Relaxed surfaces of BaV13O18 (R-3)

Miller indices refer to the conventional cell with roughly a = 12.6 Å, c = 7.0 Å. A slab's termination, or an adsorbate's site, needn't be the most stable one. Unless it was free, the lattice is the bulk crystal's, which may come from another functional.

A (3-1-21) slab (6 Ba, 108 O and 78 V atoms, net moment 4 μB), relaxed in r2SCAN:
192
Lattice="12.0243 0 0 -0.9801 15.5862 0 0 0 26.8927" pbc="T T F"
O 3.064 4.817 8
V 10.25 5.31 8.149
O 8.628 6.192 8.206
V 1.576 5.789 8.321
Ba 5.721 5.542 8.367
O 11.417 6.835 8.605
O 2.085 7.587 8.709
O 10.867 14.868 8.677
O 1.685 15.483 8.755
O 8.514 1.187 8.924
V 9.507 7.912 8.939
O 5.064 8.183 8.923
O 7.892 9.035 8.931
V 10.278 0.301 9.028
O 5.573 0.461 9.02
V 0.407 8.703 9.049
V 1.033 0.853 9.069
O 10.657 9.523 9.094
O 11.29 1.852 9.177
V 3.227 9.137 9.243
V 6.025 9.839 9.235
O 1.496 10.248 9.235
V 3.794 1.403 9.272
V 6.744 2.019 9.315
O 2.035 2.441 9.416
O 4.93 3.061 9.431
O 4.297 10.815 9.428
V 9.576 2.778 9.597
V 9.079 10.533 9.613
O 7.2 11.456 9.724
O 7.754 3.799 9.796
V 3.033 4.003 9.802
O 9.798 12.322 9.786
V 2.469 11.83 9.853
O 10.434 4.596 9.96
O 1.297 5.181 10.137
O 0.79 12.926 10.108
V 8.602 5.561 10.231
V 8.073 13.076 10.24
O 3.548 13.596 10.24
V -0.87 13.824 10.288
O 4.045 5.798 10.434
O 6.483 14.309 10.481
V 1.848 14.611 10.513
V 11.556 6.194 10.594
O 6.895 6.529 10.581
V 4.69 15.122 10.624
V 2.282 6.861 10.69
O 9.124 14.811 10.663
O 9.716 7.18 10.804
O 1.066 0.035 10.863
V 8.447 0.498 10.911
V 5.197 7.496 10.86
O 0.545 7.938 10.884
V 7.975 8.264 10.926
O 3.994 0.74 11.071
O 3.464 8.549 11.11
O 6.206 9.322 11.142
O 6.747 1.57 11.213
V 4.366 10.359 11.441
O 9.415 2.267 11.54
V 4.911 2.549 11.489
O 8.901 9.997 11.509
Ba 0.236 2.943 11.75
Ba -0.237 10.669 11.711
V 7.689 3.307 11.826
O 3.161 3.583 11.791
V 7.145 11.038 11.774
O 2.626 11.337 11.774
O 5.315 12.05 12.102
O 5.834 4.296 12.194
O 8.036 12.853 12.219
V 3.543 13.124 12.222
O 8.562 5.091 12.285
O 11.008 13.511 12.329
V 4.089 5.317 12.35
O 11.568 5.63 12.511
V 6.285 13.923 12.465
V 6.809 6.134 12.604
O 1.885 14.271 12.568
O 4.574 14.891 12.642
O 2.413 6.422 12.675
V 9.235 14.524 12.699
V 9.798 6.72 12.784
V 0.523 7.4 12.808
V 0.022 15.201 12.753
O 5.07 7.081 12.859
O 8.022 7.756 12.933
O 7.476 15.566 12.883
V 3.881 0.397 13.126
O 11.253 0.598 13.12
V 3.392 8.185 13.163
O 10.777 8.409 13.174
O 2.025 1.223 13.37
V 9.46 1.66 13.446
O 1.556 9.022 13.431
V 8.97 9.453 13.446
O 4.871 2.098 13.523
O 4.36 9.885 13.462
O 7.163 10.498 13.719
V 2.524 10.722 13.73
O 7.667 2.722 13.772
V 3.015 2.924 13.767
O 10.464 3.341 14.01
O 9.918 11.151 13.959
O 0.846 11.826 14.034
V 5.894 3.706 14.14
V 5.393 11.507 14.084
V 8.143 12.187 14.108
V 8.705 4.383 14.193
O 3.503 12.485 14.217
O 1.342 4.015 14.25
O 4.031 4.636 14.324
V 11.131 12.773 14.289
V 11.655 4.984 14.428
O 6.372 13.277 14.381
V 1.827 13.59 14.542
O 6.932 5.396 14.563
O 9.378 13.816 14.608
V 2.373 5.783 14.671
O 9.904 6.054 14.674
O 0.082 14.611 14.698
O 0.601 6.857 14.791
V 11.231 0.014 15.067
Ba 6.66 0.378 15.143
O 3.29 7.57 15.119
V 10.795 7.868 15.119
O 2.755 15.324 15.102
Ba 6.153 8.238 15.182
V 1.985 0.772 15.404
O 9.505 1.054 15.353
O 9.039 8.91 15.384
V 1.55 8.548 15.452
O 0.149 1.75 15.68
O 2.902 2.581 15.822
O -0.29 9.585 15.751
O 2.452 10.358 15.782
V 10.473 2.823 15.982
O 5.83 3.286 16.03
V 9.965 10.643 15.967
O 5.371 10.969 16.009
V 0.719 11.411 16.033
O 8.224 11.727 16.088
O 8.816 4.096 16.23
V 3.634 12.046 16.203
V 1.226 3.785 16.268
O 11.045 12.377 16.312
V 6.384 12.713 16.299
V 4.068 4.296 16.38
O 11.457 4.598 16.411
O 1.871 13.109 16.458
V 6.786 5.083 16.604
O 2.368 5.311 16.653
V 9.868 5.831 16.653
V 9.338 13.346 16.662
O 5.126 5.981 16.784
O 4.619 13.726 16.756
O 7.507 14.311 16.933
V 3.447 7.077 17.039
O 8.142 6.585 17.107
V 2.883 14.904 17.09
O 10.186 15.108 17.097
O 10.74 7.451 17.169
V 9.344 0.543 17.296
V 8.862 8.374 17.28
O 1.966 0.26 17.462
O 4.861 0.879 17.477
O 1.619 8.091 17.465
V 0.152 1.302 17.578
V 3.102 1.918 17.62
V 2.689 9.77 17.65
O 7.63 1.469 17.716
O 4.42 8.659 17.657
V -0.109 9.068 17.658
V 5.863 2.468 17.824
O 7.284 9.383 17.799
V 5.509 10.204 17.844
O 1.323 2.86 17.872
V 8.642 3.02 17.865
O 10.406 2.134 17.969
O 10.048 9.872 17.962
O 0.852 10.724 17.97
V 8.433 10.995 17.953
O 4.231 3.424 18.138
O 7.073 4.039 18.216
O 3.831 11.32 18.184
O 6.523 12.072 18.288
Ba 0.195 13.364 18.526
V 4.34 13.118 18.571
O 9.312 12.714 18.687
V 7.69 13.597 18.744
O 2.852 14.09 18.893

A (3-1-21) slab (6 Ba, 108 O and 78 V atoms, net moment 4 μB), relaxed in r2SCAN:
192
Lattice="12.0243 0 0 -0.9801 15.5862 0 0 0 26.5328" pbc="T T F"
V 0.979 6.045 8.066
O 8.622 6.168 8.138
V 0.478 13.785 8.133
Ba 5.427 13.375 8.235
O 8.033 13.993 8.193
O 11.382 7.009 8.329
O 10.868 14.811 8.35
O 2.121 7.564 8.487
O 1.595 15.328 8.495
V 9.033 15.508 8.617
O 5.588 0.326 8.747
V 9.614 7.924 8.668
O 5.08 8.284 8.728
O 8.535 1.212 8.804
V 0.898 0.952 8.9
V 0.422 8.728 8.865
O 7.916 8.975 8.867
O 10.706 9.591 8.91
O 11.17 1.738 8.955
V 3.258 9.142 9.039
V 3.769 1.263 9.064
V 6.665 1.985 9.121
O 2.054 2.45 9.106
V 6.128 9.753 9.096
O 1.514 10.259 9.05
O 4.847 2.929 9.244
O 4.387 10.827 9.21
V 9.101 10.536 9.441
V 9.649 2.814 9.459
O 7.835 3.705 9.624
V 8.593 5.472 9.632
O 7.222 11.482 9.588
V 2.519 11.736 9.649
V 3.099 3.957 9.73
O 10.367 4.541 9.746
O 1.348 5.158 9.754
O 9.893 12.292 9.811
O 0.825 12.952 9.837
V 8.238 13.241 9.939
O 4.008 5.75 10.053
O 3.598 13.587 10.155
V 11.512 6.142 10.271
V 10.997 13.954 10.32
O 7.018 6.465 10.377
V 2.348 6.828 10.432
O 6.496 14.289 10.413
O 9.617 7.046 10.492
V 5.212 7.348 10.513
V 1.869 14.617 10.476
O 9.174 14.971 10.532
O 1.071 0.088 10.674
O 0.563 7.886 10.656
V 4.754 15.285 10.665
V 8.415 0.513 10.785
V 7.967 8.224 10.846
O 3.993 0.741 10.947
O 3.515 8.522 10.884
O 6.702 1.584 11.049
O 6.233 9.31 11.019
O 9.408 2.24 11.347
V 4.862 2.555 11.272
O 8.905 10.001 11.344
V 4.381 10.329 11.283
Ba 0.213 2.922 11.587
O 3.088 3.545 11.592
Ba -0.253 10.753 11.57
V 7.171 11.05 11.608
O 2.661 11.379 11.615
V 7.679 3.297 11.669
O 5.797 4.254 11.958
V 4.049 5.343 12.044
O 5.337 12.042 11.966
O 8.06 12.814 12.044
O 8.528 5.048 12.058
V 3.591 13.131 12.105
O 11.471 5.687 12.241
V 6.792 6.098 12.332
O 11.053 13.453 12.272
O 2.378 6.45 12.427
V 6.313 13.893 12.383
V 9.675 6.697 12.513
O 5.066 7.07 12.541
O 1.916 14.233 12.479
V 9.258 14.505 12.548
V 0.504 7.407 12.572
V 0.028 15.192 12.589
O 4.596 14.875 12.663
O 7.495 15.559 12.745
O 7.954 7.751 12.802
V 3.893 0.386 12.998
O 11.255 0.608 12.951
V 3.396 8.185 12.955
O 10.745 8.375 12.992
O 2.047 1.218 13.237
O 1.544 9.018 13.232
V 9.46 1.66 13.266
O 4.849 2.103 13.296
V 8.97 9.453 13.266
O 4.372 9.889 13.301
V 3.003 2.935 13.534
O 7.195 10.532 13.541
O 7.665 2.712 13.582
V 2.52 10.722 13.577
O 9.986 11.156 13.731
O 10.445 3.348 13.788
V 5.888 3.714 13.944
O 1.32 4.032 13.869
V 8.682 4.402 13.985
V 5.412 11.5 13.961
O 0.85 11.837 13.992
V 8.265 12.21 14.02
O 4 4.674 14.054
V 11.627 5.014 14.15
O 3.538 12.457 14.106
V 11.149 12.809 14.201
O 6.887 5.454 14.261
O 6.469 13.22 14.292
V 2.325 5.776 14.428
O 9.88 6.093 14.489
V 1.867 13.564 14.489
O 9.412 13.859 14.475
O 0.579 6.865 14.567
O 0.119 14.653 14.575
V 11.241 0.024 14.864
Ba 6.683 0.399 14.945
O 3.255 7.528 14.918
V 10.77 7.857 14.925
O 2.828 15.362 14.941
Ba 6.169 8.154 14.963
O 9.512 1.081 15.186
O 9.036 8.906 15.188
V 2.034 0.766 15.26
V 1.535 8.578 15.25
O 0.194 1.737 15.483
O -0.317 9.597 15.514
O 2.903 2.579 15.585
O 2.401 10.385 15.649
V 10.505 2.808 15.748
V 9.973 10.683 15.687
O 5.825 3.233 15.859
V 1.162 3.622 15.868
O 5.353 11.021 15.877
O 8.766 3.936 16.001
V 0.704 11.559 16.019
O 8.323 11.861 16.041
V 4.047 4.29 16.057
O 11.445 4.618 16.119
V 3.568 12.079 16.101
V 6.944 4.953 16.213
O 10.922 12.442 16.156
V 6.428 12.765 16.262
O 2.318 5.32 16.378
O 1.908 13.157 16.48
V 9.703 5.665 16.594
O 5.091 5.955 16.696
O 8.047 6.615 16.722
O 4.568 13.749 16.779
O 7.574 14.366 16.787
V 2.817 14.95 16.802
V 3.397 7.171 16.884
O 10.718 7.425 16.945
V 9.348 13.435 16.9
O 10.106 15.202 16.908
V 9.271 0.507 17.073
V 8.839 8.371 17.092
O 2.049 0.392 17.289
O 1.529 8.08 17.322
O 4.842 0.871 17.427
V 0.231 1.335 17.412
V -0.212 9.154 17.436
V 3.127 2.058 17.469
O 4.402 8.648 17.483
V 2.658 9.765 17.494
O 7.75 1.583 17.577
V 5.998 2.369 17.633
O 7.234 9.316 17.623
O 10.385 2.109 17.729
O 10.024 9.932 17.666
V 5.494 10.179 17.668
O 1.308 2.995 17.786
O 0.836 10.623 17.805
V 8.907 3.399 17.916
V 8.326 10.983 17.865
O 4.321 3.579 18.037
O 3.795 11.343 18.046
O 7.072 4.095 18.183
O 6.558 11.898 18.204
O 9.907 4.914 18.339
Ba 0.489 5.532 18.298
V 5.438 5.122 18.4
O 9.318 12.739 18.395
V 4.937 12.862 18.467

A (02-21) slab (4 Ba, 72 O and 52 V atoms, net moment 2 μB), relaxed in r2SCAN with the first 64 atoms held:
128
Lattice="8.7215 0 0 0.5943 8.8618 0 0 0 32.8066" pbc="T T F"
O 6.872 8.201 12.238
O 3.793 1.057 12.414
V 0.958 4.739 12.357
V 7.281 6.204 12.618
O 1.284 2.752 12.718
V 4.846 7.929 12.804
O 7.739 4.287 12.923
V 1.908 0.766 13.134
V 8.055 2.297 13.244
O 5.307 5.961 13.178
O 2.949 7.612 13.388
O 8.683 0.372 13.515
V 3.387 5.574 13.706
O 6.219 1.915 13.897
O 3.826 3.536 14.024
O 1.468 5.188 14.234
V 7.441 8.852 14.168
V 4.273 1.521 14.278
O 7.758 6.861 14.489
V 1.929 3.22 14.608
O 5.491 8.397 14.694
V 8.216 4.945 14.794
O 2.388 1.23 14.998
V 5.817 6.41 15.055
O 8.625 2.948 15.174
O 6.251 4.484 15.518
O 3.879 5.935 15.611
V 6.768 2.45 15.821
V 4.288 3.961 15.928
Ba 1.464 7.637 15.875
O 7.177 0.476 16.139
O 4.806 1.928 16.231
O 2.431 3.463 16.575
V 5.239 0.001 16.694
O 8.669 5.181 16.752
V 2.84 1.466 16.956
V 0.405 3.191 17.142
O 6.16 6.876 17.056
O 3.893 8.412 17.261
O 0.867 1.223 17.515
V 6.783 4.891 17.471
V 4.209 6.421 17.582
O 7.23 2.875 17.726
O 4.837 4.497 17.852
V 7.669 0.837 18.044
O 2.373 6.039 18.235
O 8.702 7.661 18.362
V 3.001 4.115 18.505
O 5.749 0.451 18.572
V 0.427 5.645 18.616
O 3.317 2.124 18.826
V 6.805 7.344 18.945
O 1.05 3.66 19.031
V 3.776 0.208 19.131
O 7.263 5.354 19.335
V 1.377 1.673 19.393
O 4.779 7.072 19.512
O 8.16 1.198 19.948
O 2.405 8.608 19.856
Ba 5.746 2.899 20.212
V 2.922 6.575 20.159
V 9.164 8.085 20.266
O 3.331 4.601 20.477
O 0.959 6.052 20.569
O 1.903 3.918 7.986
V 4.964 0.36 8.052
O 8.083 5.649 8.174
O 3.035 0.48 8.418
O 5.737 7.389 8.415
V 2.11 2.191 8.508
V 8.632 3.829 8.607
O 0.318 1.83 8.682
V 6.271 5.335 8.847
O 6.673 3.474 8.973
V 3.781 7.096 8.984
O 4.37 5.215 9.122
V 7.198 1.595 9.359
O 1.94 6.639 9.536
O 8.213 8.342 9.67
O 5.303 1.034 9.847
V 2.613 4.733 9.77
V 8.754 6.373 9.82
O 2.942 2.786 10.153
O 0.643 4.334 10.336
V 6.402 7.908 10.311
V 3.335 0.844 10.455
O 6.902 5.949 10.622
V 0.937 2.297 10.671
O 4.33 7.716 10.829
O 1.387 0.368 11.18
O 7.766 1.833 11.269
V 2.454 7.189 11.482
Ba 5.298 3.498 11.616
V 8.727 8.715 11.575
O 2.897 5.223 11.788
O 0.493 6.656 11.84
O 7.315 7.574 20.924
V 1.392 4.088 21.04
O 4.277 0.46 21.138
V 7.722 5.607 21.286
O 1.838 2.149 21.428
V 5.294 7.332 21.472
O 8.145 3.685 21.571
V 2.398 0.176 21.801
V 8.593 1.757 21.88
O 5.733 5.347 21.854
O 3.391 6.983 22.064
O 0.984 8.644 22.165
V 3.746 4.924 22.392
O 6.78 1.219 22.551
O 4.251 2.914 22.813
V 7.901 8.125 22.904
O 1.905 4.481 23.019
V 4.748 0.867 23.075
O 8.279 6.182 23.186
O 5.965 7.772 23.341
V 2.336 2.442 23.396
V 8.61 4.223 23.417
V 6.26 5.87 23.646
O 2.869 0.52 23.712
O 0.329 2.328 23.914
O 4.445 5.275 24.237
Ba 2.111 7.189 24.331
V 7.458 1.324 24.424
V 5.133 3.432 24.364
O 6.883 4.221 24.464
O 5.624 1.662 24.83
O 8.562 8.518 24.77

A (10-11) slab (4 Ba, 72 O and 52 V atoms), relaxed in r2SCAN:
128
Lattice="8.8817 0 0 -0.0014 12.6285 0 0 0 27.7557" pbc="T T F"
O 0.267 4.965 8.316
Ba 4.368 6.754 8.316
O 0.888 9.819 8.342
O 4.653 11.193 8.283
O 5.299 3.75 8.431
V 2.607 10.682 8.524
V 7.197 4.302 8.552
O 1.777 2.498 8.888
O 6.105 8.69 8.898
V 8.012 9.515 8.859
V 3.571 3.272 8.977
O 6.268 0.973 9.236
O 1.944 7.279 9.165
V 4.583 0.109 9.305
V 0.143 6.556 9.326
O 6.97 6.044 9.426
O 2.595 12.345 9.498
O 2.94 4.811 9.78
O 7.272 10.977 9.838
V 1.005 4.03 9.85
V 5.382 10.266 9.853
O 3.36 9.644 10.082
O 3.977 1.908 10.249
V 5.878 2.69 10.19
O 7.88 3.365 10.167
V 1.44 8.935 10.151
O 8.42 8.272 10.314
V 1.912 1.285 10.383
V 6.479 7.571 10.568
O 0.031 0.668 10.735
V 6.94 0.03 10.807
O 4.464 7.011 10.823
V 2.462 6.335 10.948
O 0.537 5.651 11.031
O 4.974 11.904 11.014
V 7.458 5.1 11.26
V 3.024 11.333 11.282
O 1.621 2.951 11.53
V 3.565 3.687 11.511
O 5.53 4.313 11.51
V 7.966 10.007 11.54
O 1.056 10.578 11.482
O 6.062 9.262 11.594
V 8.469 2.285 11.784
V 4.006 8.729 11.809
O 6.522 1.669 11.887
O 2.057 8.04 11.895
O 2.41 0.395 12.17
O 6.887 6.664 12.344
V 0.495 12.294 12.423
V 4.941 5.955 12.504
O 3.066 5.296 12.639
O 7.467 11.642 12.568
O 7.943 3.968 12.863
O 3.478 10.37 12.945
O 4.083 2.692 13.227
V 6.063 3.214 13.171
V 1.607 9.546 13.185
O 8.522 8.99 13.251
V 2.196 2.047 13.363
V 6.632 8.338 13.432
O 0.221 1.403 13.476
O 4.661 7.701 13.504
Ba 5.046 0.005 13.84
Ba 0.559 6.29 13.916
O 5.385 4.892 14.28
V 7.854 10.586 14.324
O 0.943 11.223 14.252
V 3.41 4.248 14.393
O 1.523 3.604 14.528
O 5.965 9.934 14.505
V 8.424 3.082 14.585
V 3.998 9.378 14.57
O 2.126 8.554 14.811
O 6.545 2.327 14.893
O 2.54 0.999 15.116
O 7.019 7.282 15.187
V 0.665 0.341 15.252
V 5.109 6.63 15.333
O 7.599 12.26 15.412
O 3.196 5.9 15.585
O 7.966 4.626 15.869
V 1.599 10.194 15.947
O 3.547 10.884 15.861
V 6.019 4.01 15.972
O 0.076 1.982 16.246
V 2.04 2.609 16.245
O 3.985 3.344 16.225
V 6.52 8.917 16.216
O 8.424 9.662 16.162
O 4.548 8.346 16.274
V 7.029 1.195 16.496
V 2.58 7.591 16.474
O 5.069 0.644 16.725
O 0.63 7.02 16.742
V 3.143 12.588 16.808
V 7.548 6.265 16.948
O 1.141 11.913 16.933
O 5.575 5.628 17.02
V 8.007 11.352 17.187
V 3.694 5.01 17.372
O 6.066 10.652 17.442
O 1.629 4.387 17.507
O 6.608 2.93 17.589
V 8.609 3.605 17.565
V 4.165 9.988 17.605
O 2.244 9.279 17.674
V 4.601 2.265 17.905
O 7.214 7.947 17.917
V 0.223 8.657 17.903
O 2.666 1.484 17.976
O 7.518 0.251 18.33
O 3.01 6.579 18.258
V 5.461 12.367 18.43
O 8.22 5.323 18.519
V 1.023 6.186 18.451
O 3.661 11.645 18.591
V 2.035 3.024 18.779
O 3.829 3.797 18.867
V 6.475 9.409 18.897
O 8.381 10.234 18.858
V 7.291 1.993 19.204
V 2.997 8.241 19.232
O 0.307 2.545 19.325
O 5.339 1.331 19.439
O 4.716 9.104 19.414
Ba 1.236 12.17 19.44
O 0.952 7.73 19.473

A (11-20) slab (4 Ba, 72 O and 52 V atoms), relaxed in r2SCAN with the first 48 atoms held:
128
Lattice="8.7215 0 0 1.0294 11.9711 0 0 0 28.4845" pbc="T T F"
O 6.148 1.122 11.906
O 2.302 7.108 11.906
O 8.559 2.634 12.313
O 4.713 8.62 12.313
V 4.209 1.197 12.633
O 2.288 4.205 12.564
V 9.085 7.183 12.633
O 7.164 10.19 12.564
V 6.639 2.751 12.957
Ba 4.716 5.744 12.957
V 2.793 8.736 12.957
Ba 9.592 11.729 12.957
V 9.069 4.305 13.281
V 5.223 10.29 13.281
O 2.269 1.297 13.35
O 7.145 7.282 13.35
O 4.72 2.867 13.601
O 0.874 8.853 13.601
O 7.131 4.38 14.008
O 3.285 10.365 14.008
V 2.746 3.105 14.163
V 7.622 9.091 14.163
O 4.536 0.09 14.322
O 0.69 6.076 14.322
O 7.078 1.577 14.653
O 3.232 7.562 14.653
V 2.585 0.158 15.014
O 0.781 3.312 14.996
V 7.461 6.143 15.014
O 5.656 9.298 14.996
V 5.181 1.782 15.285
O 3.199 4.687 15.341
V 1.335 7.767 15.285
O 8.074 10.673 15.341
O 0.75 0.368 15.741
V 7.54 3.249 15.658
O 5.625 6.353 15.741
V 3.694 9.235 15.658
O 3.155 2.005 15.872
O 8.031 7.991 15.872
V 1.314 5.008 16.047
V 6.189 10.994 16.047
V 7.525 0.372 16.289
V 3.679 6.358 16.289
O 5.683 3.375 16.464
O 1.837 9.361 16.464
O 8.089 5.013 16.595
O 4.243 10.999 16.595
O 0.121 0.249 8.085
O 4.996 6.235 8.085
O 2.637 1.838 8.303
O 7.512 7.824 8.303
O 5.148 3.365 8.677
O 1.302 9.351 8.677
V 7.125 0.463 8.903
V 0.819 1.806 8.929
V 3.279 6.449 8.903
V 5.694 7.792 8.929
O 7.577 4.901 9.059
O 3.731 10.887 9.059
V 3.397 3.254 9.223
V 8.272 9.239 9.223
O 5.212 0.493 9.313
O 1.366 6.478 9.313
O 7.635 2.197 9.496
V 5.726 5.031 9.515
O 3.789 8.183 9.496
V 1.88 11.017 9.515
V 3.288 0.525 9.769
V 8.163 6.511 9.769
O 1.398 3.501 10.034
O 6.274 9.487 10.034
V 5.756 2.27 10.242
O 3.741 5.073 10.15
V 1.91 8.256 10.242
O 8.616 11.059 10.15
O 1.402 0.781 10.532
O 6.277 6.767 10.532
V 8.082 3.745 10.629
V 4.236 9.73 10.629
O 3.76 2.212 10.916
V 1.917 5.344 10.931
O 8.636 8.197 10.916
V 6.793 11.33 10.931
O 6.194 3.943 11.259
O 2.348 9.929 11.259
O 8.712 5.43 11.575
O 4.866 11.416 11.575
V 1.806 2.405 11.738
V 6.681 8.39 11.738
V 1.294 2.115 16.696
V 6.169 8.1 16.696
O 5.641 0.705 17.023
V 3.657 3.604 17.041
O 1.795 6.69 17.023
V 8.532 9.59 17.041
O 8.054 2.036 17.348
O 4.208 8.021 17.348
V 6.248 5.246 17.37
V 2.402 11.231 17.37
O 1.76 3.81 17.705
O 6.636 9.795 17.705
O 4.308 5.305 18.035
O 9.184 11.29 18.035
V 6.088 2.337 18.159
V 2.242 8.322 18.159
O 1.745 1.009 18.405
O 6.62 6.995 18.405
O 4.137 2.622 18.817
O 9.012 8.608 18.817
V 8.519 1.118 19.132
O 6.542 4.138 19.096
V 4.673 7.103 19.132
O 2.696 10.123 19.096
Ba 0.557 5.731 19.233
Ba 5.432 11.716 19.233
V 2.112 2.735 19.382
V 6.988 8.721 19.382
O 6.548 1.283 19.82
V 4.409 4.358 19.832
O 2.701 7.268 19.82
V 9.285 10.344 19.832
O 0.354 2.784 20.201
O 5.23 8.77 20.201
V 7.227 2.922 20.364
O 2.732 4.218 20.431
V 3.381 8.907 20.364
O 7.607 10.203 20.431
